Relaxed structures: W3N on amorphous HfSiO4

The learned potential PET-MAD made the oxide and the electrode by melting and quenching. DFT then relaxed the atoms toward forces of 0.1 eV/Å.

A periodic stack of oxide and electrode (Hf19N23O76Si19W70), relaxed in r2SCAN:
207
Lattice="10.5 0 0 0 10.5 0 0 0 27.6661" pbc="T T T"
O 7.219 6.851 0.123
Hf 3.709 7.873 0.059
O 0.906 0.896 0.286
O 6.807 2.411 0.439
Si 9.957 1.675 0.545
O 1.908 9.017 0.471
O 5.634 8.939 0.839
Hf 10.27 8.421 0.944
O 8.38 8.85 1.128
Si 6.984 8.039 1.204
Hf 5.87 0.781 1.271
O 10.458 6.603 1.45
O 3.298 3.753 1.493
O 5.667 4.969 1.54
O 3.557 6.517 1.465
O 3.819 0.857 1.679
O 8.828 4.606 1.91
Si 4.089 5.09 1.923
Hf 1.985 10.423 2.003
O 9.544 1.744 2.086
Hf 7.045 3.769 2.172
O 0.098 9.743 2.472
O 7.175 0.293 2.579
Si 9.93 5.556 2.562
O 5.625 2.329 2.679
O 6.945 7.392 2.697
Hf 3.713 2.479 3.018
O 2.801 8.931 2.977
Hf 8.973 0.183 3.431
O 0.69 4.983 3.389
O 2.007 1.192 3.625
O 3.947 4.84 3.575
O 9.257 6.46 3.817
Si 7.931 7.471 3.997
O 7.008 4.358 4.064
O 8.483 8.934 4.248
Si 2.739 8.423 4.513
O 3.903 7.295 4.75
O 1.341 7.68 4.871
O 3.935 1.913 4.964
Si 3.861 5.689 5.002
Si 2.691 0.916 5.153
O 9.366 1.061 5.186
Hf 0.681 5.841 5.186
O 7.111 6.802 5.212
Si 6.719 5.231 5.378
O 2.958 9.821 5.365
O 10.105 3.897 5.731
O 2.479 5.243 5.705
O 5.159 5.179 5.797
O 1.664 1.443 6.282
Hf 10.306 1.982 6.614
O 7.616 4.673 6.611
Si 9.178 4.584 6.923
O 9.998 6.001 7.021
N 9.279 8.622 7.756
O 9.39 3.412 8.015
N 4.175 1.609 8.106
N 3.809 8.228 8.158
N 4.828 5.293 8.52
W 3.867 3.592 8.572
W 4.536 10.013 8.563
N 0.238 1.351 8.68
W 7.604 8.822 8.733
W 2.277 1.131 8.832
N 1.959 3.461 8.777
W 10.123 7.144 8.835
N 6.441 0.029 8.988
W 5.372 7.2 9.024
W 10.243 9.874 8.953
W 2.149 8.603 9.106
W 0.148 3.522 9.674
N 9.565 5.325 9.91
N 1.357 6.946 9.855
W 5.18 1.816 10.043
N 7.131 2.861 10.044
W 6.037 4.563 10.008
W 7.823 0.969 10.115
W 7.942 6.544 10.362
N 4.258 3.568 10.57
W 5.881 9.386 10.832
W 3.152 10.374 10.887
W 10.431 1.2 10.953
W 2.477 2.698 10.968
W 8.932 8.852 11.052
N 1.231 4.382 11.204
W 2.754 7.429 11.37
W 0.227 6.22 11.46
W 5.329 6.735 11.596
W 7.345 3.027 12.094
N 3.743 5.644 12.135
W 0.925 9.538 12.208
N 8.976 6.831 12.393
W 10.464 3.297 12.496
W 4.864 3.844 12.518
W 8.021 0.421 12.599
W 5.431 0.838 12.702
W 2.138 4.805 13.023
N 8.681 4.13 13.062
W 7.223 5.735 13.08
W 3.914 8.998 13.188
W 6.516 8.516 13.316
W 2.935 1.626 13.38
W 1.544 7.454 13.717
W 9.495 8.441 13.756
W 10.167 0.908 13.954
W 9.846 5.561 14.106
W 4.303 6.288 14.087
W 8.6 2.881 14.755
W 1.599 10.058 14.836
W 5.722 2.226 14.871
W 1.07 3.023 14.959
W 3.808 3.919 15.142
W 7.6 10.257 15.197
W 4.486 10.365 15.356
W 6.482 4.998 15.47
W 1.823 5.527 15.713
W 5.836 7.892 15.804
W 3.149 8.056 15.827
N 7.372 1.649 15.904
W 8.324 7.369 15.884
W 0.455 7.686 16.082
W 3.083 1.803 16.462
W 9.786 9.956 16.633
W 9.524 4.809 16.691
N 0.824 3.977 16.938
W 4.176 5.975 17.055
W 6.104 0.701 17.435
W 0.153 1.935 17.364
W 7.757 2.963 17.374
W 2.251 10.06 17.385
W 4.898 3.508 17.66
W 6.838 5.578 17.941
W 7.524 9.037 17.882
W 4.74 8.857 17.991
N 8.757 6.034 18.113
W 2.222 4.59 18.232
W 2.255 7.487 18.425
W 10.087 7.474 18.381
N 3.153 2.835 18.567
N 9.473 9.377 18.748
N 6.607 3.839 18.851
W 8.522 0.891 18.976
W 3.97 1.064 18.976
N 1.137 5.975 19.057
N 10.488 1.502 19.228
W 0.751 10.188 19.353
W 6.425 2.198 19.79
O 6.169 6.059 20.022
O 7.238 8.472 20.041
W 3.216 9.369 20.078
Si 7.033 7.099 20.87
Hf 7.148 10.108 21.224
O 8.479 6.623 21.435
O 5.155 9.795 21.467
O 2.98 6.142 21.576
O 6.413 1.485 21.756
O 5.757 3.884 21.75
Hf 4.899 5.712 21.848
O 10.387 8.487 21.783
O 0.297 5.882 22.146
O 6.067 7.287 22.149
Si 9.769 7.092 22.246
O 2.96 9.323 22.299
Hf 1.078 9.925 22.291
O 1.989 3.897 22.448
Si 1.827 5.493 22.491
O 3.635 1.336 22.603
Si 6.48 2.819 22.721
Si 4.228 10.33 22.668
O 8.088 3.046 22.897
O 0.714 1.333 23.012
O 7.916 9.393 22.964
Hf 2.406 2.443 23.69
Hf 9.478 2.048 23.826
O 4.686 5.58 23.795
O 9.446 7.438 23.878
O 5.783 2.633 24.149
O 1.952 6.04 24.051
Si 8.057 8.384 24.231
O 4.864 10.145 24.162
O 1.328 8.969 24.489
O 7.08 7.214 24.688
O 10.235 3.468 24.839
O 2.778 0.936 25.223
O 7.993 1.489 25.206
O 2.846 3.625 25.172
O 10.261 0.541 25.296
Hf 0.718 7.114 25.332
Hf 3.592 5.41 25.373
O 8.17 9.347 25.547
Si 4.229 0.203 25.554
Si 8.796 0.264 25.953
Hf 6.382 2.736 26.075
O 7.938 4.249 26.069
Si 9.597 4.151 26.204
O 5.326 4.4 26.243
O 10.148 5.649 26.229
Hf 6.631 6.026 26.171
Hf 1.462 10.045 26.192
O 4.835 6.868 26.437
O 3.572 9.506 26.413
O 5.277 0.997 26.51
O 2.343 6.835 26.471
O 10.489 8.561 26.621
O 9.931 3.089 27.394
O 8.875 0.602 27.515

A periodic stack of oxide and electrode (Hf19N23O76Si19W70), relaxed in r2SCAN:
207
Lattice="10.5 0 0 0 10.5 0 0 0 27.0081" pbc="T T T"
O 1.739 7.016 0.221
O 2.758 9.789 0.262
O 5.289 0.325 0.413
O 1.284 3.483 0.388
O 9.07 0.71 0.543
O 3.559 4.74 0.586
Hf 5.794 8.854 0.581
O 7.612 8.32 0.743
Hf 1.284 8.815 1.139
O 3.546 2.107 1.15
Si 2.661 3.545 1.21
Hf 8.627 6.79 1.299
O 9.84 5.064 1.627
O 6.389 3.041 1.906
Si 9.784 0.957 1.991
O 0.66 0.077 2.07
O 7.165 5.628 2.09
O 4.755 8.259 2.099
Hf 5.365 1.45 2.236
O 9.93 2.508 2.329
O 10.123 7.772 2.371
O 6.572 10.304 2.559
O 2.308 3.766 2.786
Si 6.678 4.311 2.904
O 2.409 8.976 3.063
O 9.022 0.271 3.247
Hf 9.709 4.203 3.4
Si 3.901 8.332 3.408
Si 7.682 9.963 3.7
O 5.346 4.48 3.82
O 8.06 8.358 3.798
O 7.881 3.843 3.904
O 3.669 6.887 4.026
Si 9.595 7.735 3.973
O 1.595 1.582 4.179
O 5.082 1.567 4.161
Si 1.994 3.119 4.246
Hf 1.234 10.163 4.241
O 9.628 6.166 4.413
O 4.561 9.264 4.557
O 0.649 3.889 4.804
O 10.433 8.787 4.837
O 7.332 0.103 5.146
O 3.268 3.363 5.192
Si 4.702 4.129 5.261
O 1.759 6.303 5.593
Si 3.301 6.603 5.585
O 2.4 9.999 5.797
Hf 5.962 1.224 5.947
O 4.363 5.488 6.028
Si 3.851 9.367 6.041
O 5.712 3.29 6.244
Hf 0.268 5.339 6.528
O 3.693 7.849 6.584
O 4.857 10.308 6.888
O 9.706 3.854 7.331
N 6.917 7.995 7.642
N 9.566 6.447 7.75
N 6.658 1.524 8.06
N 1.713 5.406 8.155
W 6.335 3.587 8.304
W 6.71 9.839 8.357
N 5.037 5.132 8.522
W 8.811 8.155 8.605
W 8.648 4.758 8.731
N 8.656 10.244 8.716
W 6.455 6.534 8.816
N 0.244 8.557 8.964
W 3.612 6.591 9.169
W 0.55 6.58 9.335
W 8.307 1.657 9.392
W 2.099 3.986 9.444
W 4.554 9.189 10.021
W 5.841 1.446 10.126
N 9.279 3.349 10.076
W 1.923 8.842 10.051
W 3.034 1.204 10.17
N 1.257 0.229 10.26
W 4.582 4.061 10.297
W 0.377 2.014 10.524
W 9.819 9.588 10.64
W 7.079 8.774 10.783
W 8.607 6.633 10.973
N 9.195 0.972 11.179
W 10.434 4.607 11.239
W 5.423 6.842 11.243
W 7.688 3.833 11.44
W 2.517 5.913 11.363
N 5.966 10.277 11.543
N 5.85 4.795 11.793
W 2.502 3.048 11.981
W 0.512 7.423 12.04
W 7.503 1.053 12.221
W 3.414 8.362 12.234
W 4.311 0.492 12.383
W 1.456 0.123 12.509
N 10.285 9.369 12.625
W 5.349 2.936 12.724
W 8.478 8.405 13.091
W 10.398 2.515 13.194
W 4.209 5.417 13.253
W 6.902 5.738 13.441
W 1.387 4.848 13.613
W 5.81 8.599 13.672
W 9.42 5.782 13.822
N 7.315 10.176 13.762
W 7.923 3.151 14.155
W 2.971 2.3 14.445
W 0.365 8.521 14.469
W 3.194 10.112 14.6
W 2.894 7.379 14.724
W 5.859 0.865 14.999
W 8.584 0.682 15.069
W 0.642 0.673 15.189
W 5.483 3.584 15.21
W 5.35 6.319 15.539
W 10.488 3.457 15.579
W 2.965 4.632 15.697
W 7.874 7.761 15.669
W 0.371 6.378 16.155
W 5.046 8.902 16.152
W 7.957 5.202 16.255
W 9.947 9.011 16.794
W 7.768 2.568 16.948
W 2.162 9.276 16.892
W 2.353 1.744 16.978
W 3.412 6.818 17.414
W 7.359 9.937 17.423
W 9.972 1.358 17.586
W 5.077 4.394 17.637
W 5.187 1.489 17.74
N 0.81 2.888 17.805
N 3.295 0.305 17.9
W 9.991 4.536 17.946
W 6.266 7.053 18.043
N 3.724 2.883 18.184
W 2.264 4.34 18.172
W 8.868 7.163 18.405
N 9.255 10.21 18.427
N 6.428 2.926 18.507
W 1.077 6.995 18.605
W 4.396 9.285 18.64
N 2.576 8.419 18.703
W 7.37 4.719 18.796
N 6.026 0.152 19.001
N 2.668 5.913 19.437
O 10.282 8.27 19.791
W 6.824 9.097 19.829
N 5.399 7.761 19.918
O 0.111 0.934 20.011
W 4.522 6.06 19.954
Si 9.82 9.921 20.101
O 10.465 3.479 20.791
O 4.917 2.179 20.898
O 7.962 4.221 20.859
O 8.325 9.915 20.921
O 2.21 2.158 21.136
O 9.821 6.13 21.09
Si 0.595 2.008 21.151
Hf 6.027 3.72 21.424
Si 9.438 4.604 21.411
Hf 0.583 7.591 21.701
O 10.497 9.544 21.705
Si 3.651 1.795 21.799
O 4.704 5.176 21.865
O 3.61 0.235 22.201
O 2.524 8.132 22.191
O 0.018 1.434 22.564
O 1.488 5.778 22.669
Hf 3.454 6.398 22.899
O 9.631 4.522 23.048
Hf 8.852 9.595 23.003
O 3.942 2.743 23.117
O 7.588 8.028 23.081
O 6.838 3.616 23.222
O 7.119 0.168 23.28
O 4.899 7.888 23.524
O 1.399 3.315 23.605
Si 0.656 4.71 23.591
O 10.243 7.964 23.614
Hf 3.345 9.403 23.582
Si 6.434 7.719 24.162
Hf 0.842 1.546 24.367
Si 3.744 3.334 24.609
O 3.527 4.983 24.554
Si 6.443 0.084 24.716
O 9.558 0.124 24.739
O 2.498 7.455 24.716
O 2.091 10.481 24.669
O 4.795 0.184 24.787
O 6.533 6.232 24.768
Hf 6.746 4.269 25.019
O 0.61 5.262 25.125
O 6.603 8.996 25.27
O 2.703 2.355 25.417
Hf 0.438 7.444 25.45
O 5.116 3.205 25.477
O 7.318 1.083 25.69
O 10.003 2.296 25.731
Si 8.933 1.037 25.974
O 8.186 3.968 26.267
Hf 3.347 6.271 26.334
Hf 3.591 0.799 26.453
O 9.46 6.416 26.526
O 4.804 7.465 26.563
O 0.093 8.954 26.616
Hf 10.084 4.342 26.752

A periodic stack of oxide and electrode (Hf19N23O76Si19W70), relaxed in r2SCAN:
207
Lattice="10.5 0 0 0 10.5 0 0 0 27.1851" pbc="T T T"
Hf 7.961 2.413 0.037
Hf 1.04 1.796 0.419
O 3.362 4.975 0.539
O 9.595 1.544 0.555
Hf 10.078 5.856 0.689
O 7.829 9.069 0.717
Si 1.895 8.622 0.784
O 0.991 7.289 0.851
O 1.104 9.954 1.445
Si 4.874 8.319 1.493
O 8.684 6.677 1.623
O 3.283 8.554 1.64
O 5.224 6.745 1.74
O 2.136 2.003 2.086
O 7.542 2.584 2.1
O 0.177 4.581 2.135
O 4.73 2.961 2.153
Hf 4.146 5.239 2.268
Hf 7.988 8.313 2.586
O 5.813 9.13 2.555
Si 6.195 2.991 2.912
Si 3.417 2.211 2.968
O 9.836 8.806 3.043
Si 0.422 9.972 2.982
O 10.223 0.896 3.282
O 2.864 6.283 3.315
O 6.177 4.585 3.357
Si 10.33 4.745 3.686
O 3.948 0.955 3.776
Hf 8.431 1.423 3.925
O 3.166 3.552 3.914
O 8.737 4.596 3.91
O 7.33 6.955 3.985
O 7.63 10.143 3.99
O 6.294 1.897 4.068
O 1.597 9.724 4.074
Si 7.371 5.413 4.322
O 0.361 6.195 4.253
Hf 5.546 10.302 4.304
O 0.621 3.646 4.617
Si 1.916 6.403 4.585
O 4.146 8.921 4.573
Si 2.698 9.253 5.137
Si 2.135 3.652 5.22
O 2.171 7.691 5.568
O 8.412 2.184 5.691
O 2.412 5.239 5.672
O 7.089 4.983 5.843
O 2.473 2.563 6.297
O 5.549 0.018 6.366
O 5.342 2.732 6.547
O 2.801 10.145 6.496
Hf 7.17 3.241 6.791
Hf 3.996 1.436 7.079
W 3.238 6.769 7.314
N 4.784 7.959 7.49
N 9.2 7.66 8.082
W 5.745 9.573 8.133
N 9.061 0.464 8.237
N 1.815 5.869 8.344
W 2.948 9.022 8.383
N 4.23 5.574 8.554
W 8.323 9.239 8.646
N 7.88 3.028 8.757
W 0.425 7.226 8.806
N 1.302 9.896 8.814
N 3.901 2.205 9.027
W 5.689 6.849 9.18
W 0.044 0.74 9.417
N 0.841 2.522 9.367
N 10.12 5.487 9.426
W 7.599 1.242 9.667
W 4.312 4.038 9.66
W 1.47 4.394 9.73
W 9.454 3.627 9.947
W 5.08 0.819 9.965
W 8.337 6.465 10.002
W 3.092 6.613 10.034
W 6.857 4.297 10.073
W 6.725 8.785 10.713
W 1.34 8.889 10.712
W 2.569 2.097 10.8
W 4.083 8.894 10.831
W 0.286 6.4 11.328
W 9.283 9.71 11.299
N 2.621 10.441 11.319
N 4.44 1.718 11.857
W 8.946 1.891 11.903
W 5.558 6.251 11.917
W 3.128 4.719 12.092
W 5.708 3.255 12.187
W 0.955 0.68 12.348
W 0.677 3.587 12.308
W 8.408 4.65 12.253
W 6.016 0.433 12.448
W 8.293 7.427 12.549
N 7.496 9.449 12.546
W 2.422 7.158 12.756
W 3.162 9.592 13.207
W 3.003 2.352 13.396
W 0.287 8.682 13.442
W 10.273 6.057 13.842
W 8.74 0.018 13.859
W 6.132 8.541 13.912
W 7.427 2.782 14.052
N 4.87 10.352 14.103
W 7.242 5.679 14.359
W 0.11 2.35 14.501
W 4.224 6.761 14.506
W 4.851 4.141 14.568
W 1.974 4.822 14.741
N 7.178 0.815 14.95
W 1.598 0.193 15.008
W 5.284 1.589 15.271
W 8.832 7.865 15.433
W 1.694 7.859 15.521
W 9.503 4.398 15.659
N 3.742 5.325 15.908
W 4.216 9.318 15.883
W 2.776 2.365 16.102
N 0.996 3.639 16.055
W 6.329 7.129 16.332
W 8.258 1.772 16.37
W 6.992 9.792 16.372
W 9.994 9.967 16.457
W 6.953 4.084 16.685
W 0.317 1.978 17.142
W 3.774 6.981 17.311
W 4.431 4.14 17.436
W 8.922 6.146 17.418
N 1.799 6.886 17.441
W 2.542 10.398 17.448
W 0.992 5.022 17.677
W 5.021 1.134 17.798
W 0.28 8.049 17.969
W 8.028 8.462 18.345
W 5.284 8.914 18.44
W 9.093 3.549 18.513
N 9.627 9.716 18.545
W 8.339 0.772 18.613
W 2.564 2.629 18.639
W 6.468 5.939 18.608
N 0.592 3.213 18.761
N 4.462 2.668 19.167
W 6.315 3.241 19.367
O 1.557 5.501 19.626
N 6.58 7.712 19.554
N 8.053 2.411 19.775
O 0.163 7.649 20.473
Si 0.593 6.08 20.728
O 5.463 9.447 20.677
O 8.375 8.912 20.944
O 2.758 10.069 20.993
O 9.884 5.034 21.107
Si 6.852 8.268 21.202
O 6.087 3.92 21.336
O 1.522 1.924 21.472
Si 4.074 9.265 21.532
Hf 7.898 4.823 21.628
O 3.843 7.668 21.627
Si 9.865 8.652 21.552
O 0.181 10.046 21.576
Si 1.575 0.334 21.795
O 7.089 6.697 21.828
O 1.403 6.005 22.188
O 3.166 4.252 22.324
Hf 1.261 3.683 22.477
O 8.464 3.225 22.713
O 6.626 8.759 22.831
O 9.82 7.825 22.947
Hf 4.924 3.581 22.996
O 4.335 9.914 22.992
Hf 3.37 6.446 23.116
O 8.061 0.534 23.207
O 5.754 1.869 23.229
O 1.891 0.232 23.458
O 5.145 5.512 23.524
O 10.353 1.803 23.556
Si 8.715 1.907 23.587
Hf 6.188 0.067 23.819
O 0.032 4.663 23.801
O 2.03 8.018 23.779
O 7.717 5.396 23.854
Hf 6.457 7.037 23.952
Hf 0.527 6.702 24.114
O 2.002 2.802 24.204
Si 1.19 1.401 24.389
O 4.527 7.744 24.454
O 2.319 5.65 24.756
Hf 3.262 9.29 24.774
Hf 8.975 4.516 25.028
O 8.42 2.474 25.135
O 4.489 3.334 25.093
O 4.438 0.518 25.254
O 6.967 10.117 25.592
O 7.162 7.535 25.71
O 1.054 0.82 25.837
O 9.965 6.212 25.762
Si 4.593 1.944 26.049
Hf 2.705 4.138 26.064
O 2.319 8.956 26.453
Si 6.886 8.874 26.62
O 5.991 2.044 26.849
O 3.191 2.203 26.845
O 0.905 3.635 26.754
O 8.558 4.302 27.022
O 5.326 8.753 27.175

A periodic stack of oxide and electrode (Hf19N23O76Si19W70), relaxed in r2SCAN:
207
Lattice="10.5 0 0 0 10.5 0 0 0 26.7865" pbc="T T T"
O 9.224 2.192 0.074
O 3.752 3.285 0.156
Si 0.238 1.786 0.445
O 3.281 10.226 0.561
O 0.272 0.182 0.738
Hf 4.803 1.567 0.692
O 6.556 2.449 0.722
O 9.662 6.743 0.706
O 1.659 4.813 1.03
Si 8.083 2.756 1.072
O 8.375 4.305 1.295
O 6.811 7.355 1.323
Hf 0.905 6.564 1.5
O 9.168 9.058 1.794
O 0.707 2.409 1.883
O 3.898 5.418 1.935
O 1.36 8.73 1.923
Si 2.933 9.425 1.944
O 6.048 0.121 2.033
O 4.07 8.322 2.102
Si 0.026 9.813 2.098
Hf 8.331 6.042 2.228
O 3.756 1.946 2.304
Hf 2.641 3.495 2.313
O 8.367 1.768 2.466
Si 7.002 0.949 3.065
O 10.216 6.067 3.158
Hf 5.769 8.437 3.169
O 2.76 10.311 3.281
O 0.085 0.089 3.531
Si 3.808 5.848 3.515
O 7.408 4.925 3.643
O 2.281 6.554 3.643
O 7.638 7.509 3.686
Hf 10.323 2.169 3.846
O 1.365 3.431 3.939
O 6.3 2.067 3.953
O 4.994 6.783 4.017
O 3.638 4.321 4.095
O 7.557 10.251 4.057
O 4.91 9.608 4.528
Si 3.576 10.494 4.685
O 9.186 3.439 4.846
O 9.921 8.091 4.894
Hf 0.821 6.406 5.027
O 3.779 1.563 5.079
Si 7.997 4.526 5.059
Si 8.409 7.511 5.097
O 8.706 5.973 5.644
O 0.727 1.768 5.702
Hf 2.437 3.223 5.708
Si 7.667 10.144 5.698
Hf 5.645 2.372 5.8
Hf 0.531 9.658 5.789
O 2.561 9.977 5.852
O 7.546 8.537 6.03
O 9.162 0.141 6.08
O 6.904 3.965 6.132
O 1.803 5.103 6.141
O 6.481 0.545 6.321
O 4.212 3.55 6.593
N 1.4 7.76 6.59
W 0.012 2.335 7.567
W 2.871 6.583 7.773
N 2.006 2.681 7.873
N 8.828 3.133 7.936
W 2.631 9.098 7.877
N 4.349 9.989 8.187
W 9.943 10.301 8.246
N 4.807 6.399 8.319
W 0.069 7.721 8.299
W 5.906 0.683 8.421
W 3.993 2.696 8.41
N 7.897 0.065 8.513
W 6.934 3.688 8.526
N 1.08 5.904 8.648
N 8.752 6.87 8.697
W 9.484 4.848 9.011
W 6.799 6.283 8.981
W 1.641 4.153 9.409
W 7.906 8.784 9.44
W 1.486 1.39 9.526
W 8.34 1.773 9.535
W 4.642 8.297 9.514
W 4.42 4.81 9.58
W 3.834 0.332 10.125
W 1.377 9.292 10.202
W 2.071 6.795 10.318
W 5.796 2.487 10.581
W 9.37 7.039 10.834
W 8.014 4.417 11.033
N 4.088 7.068 11.055
W 6.266 10.018 11.097
W 9.669 10.39 11.157
W 10.287 2.577 11.284
W 2.938 2.841 11.395
N 4.719 3.969 11.411
W 6.283 7.069 11.396
W 0.482 5.155 11.906
W 7.695 1.5 12.291
W 3.649 5.438 12.286
W 3.675 8.732 12.343
W 0.472 8.319 12.524
W 1.97 0.612 12.566
W 4.744 1.17 12.649
W 8.181 8.753 12.766
W 6.191 3.85 13.029
W 8.45 6.18 13.209
W 8.928 3.493 13.522
W 1.117 3.307 13.649
N 3.684 7.019 13.59
W 10.031 0.439 13.755
W 5.876 9.544 13.809
W 1.748 6.594 13.927
W 5.724 6.407 13.975
N 4.593 4.721 14.098
N 8.347 1.578 14.307
W 3.665 3.01 14.316
W 1.6 9.34 14.744
W 3.862 0.324 14.967
W 9.752 7.975 15.023
W 6.507 2.05 15.05
W 10.313 5.29 15.183
W 3.94 8.078 15.269
W 7.995 10.208 15.313
W 1.51 1.428 15.465
W 7.525 4.94 15.562
W 6.735 7.909 15.922
W 9.496 2.497 16.003
W 1.853 4.022 16.263
W 4.507 4.982 16.295
N 8.724 8.7 16.623
W 1.825 7.077 16.691
N 10.373 6.623 16.805
W 5.605 10.321 16.8
W 10.248 10.258 16.768
W 4.001 2.288 16.931
N 6.004 1.721 17.248
N 1.212 8.94 17.224
W 8.453 6.609 17.321
W 2.765 10.076 17.404
W 6.936 3.464 17.469
W 8.195 0.964 17.748
W 9.864 4.404 17.72
W 4.647 7.724 17.745
W 1.359 2.165 17.983
N 6.635 7.196 17.991
N 8.798 2.812 18.099
W 2.877 5.381 18.336
N 4.472 9.547 18.285
N 2.966 1.302 18.433
N 1.217 4.208 18.417
W 5.769 5.528 18.517
N 4.228 6.171 19.435
O 10.46 7.91 19.853
O 8.26 9.438 20.294
O 6.734 0.999 20.381
O 4.792 2.859 20.54
Si 9.712 9.024 20.805
Si 6.132 2.29 21.223
O 0.4 5.536 21.209
Si 0.552 7.104 21.186
Si 7.09 10.136 21.206
O 1.692 2.937 21.274
O 5.851 9.087 21.309
O 0.164 10.181 21.343
O 7.308 3.355 21.537
O 1.837 7.86 21.746
O 3.083 0.341 21.925
Hf 3.412 2.288 21.945
O 9.738 7.85 22.091
O 3.194 4.797 22.369
Hf 1.189 4.307 22.59
O 4.611 7.09 22.617
Hf 1.681 9.742 22.576
O 5.535 1.805 22.7
Si 5.724 8.258 22.709
O 7.63 10.469 22.684
O 7.156 7.628 23.06
Si 4.24 5.642 23.23
Hf 7.273 3.893 23.44
O 5.541 4.815 23.642
O 0.152 3.031 23.75
O 8.696 5.186 23.715
O 2.645 2.697 23.839
O 5.243 9.357 23.845
Hf 8.867 7.102 23.866
O 0.87 6.205 23.975
O 1.177 0.469 24.079
Hf 6.674 0.623 24.342
Si 1.252 2.044 24.418
O 2.443 8.513 24.396
O 7.422 2.39 24.635
O 3.391 5.983 24.666
Si 1.992 6.973 24.817
O 9.871 8.331 25.116
Hf 3.979 9.449 25.467
O 4.913 0.727 25.577
O 7.538 7.206 25.689
O 7.612 10.091 25.78
O 1.238 2.17 26.053
O 5.028 8.067 26.268
O 5.546 5.553 26.53
O 2.05 6.926 26.464
Si 6.204 7.001 26.606
Hf 8.694 8.687 26.589
Hf 3.608 5.196 26.713
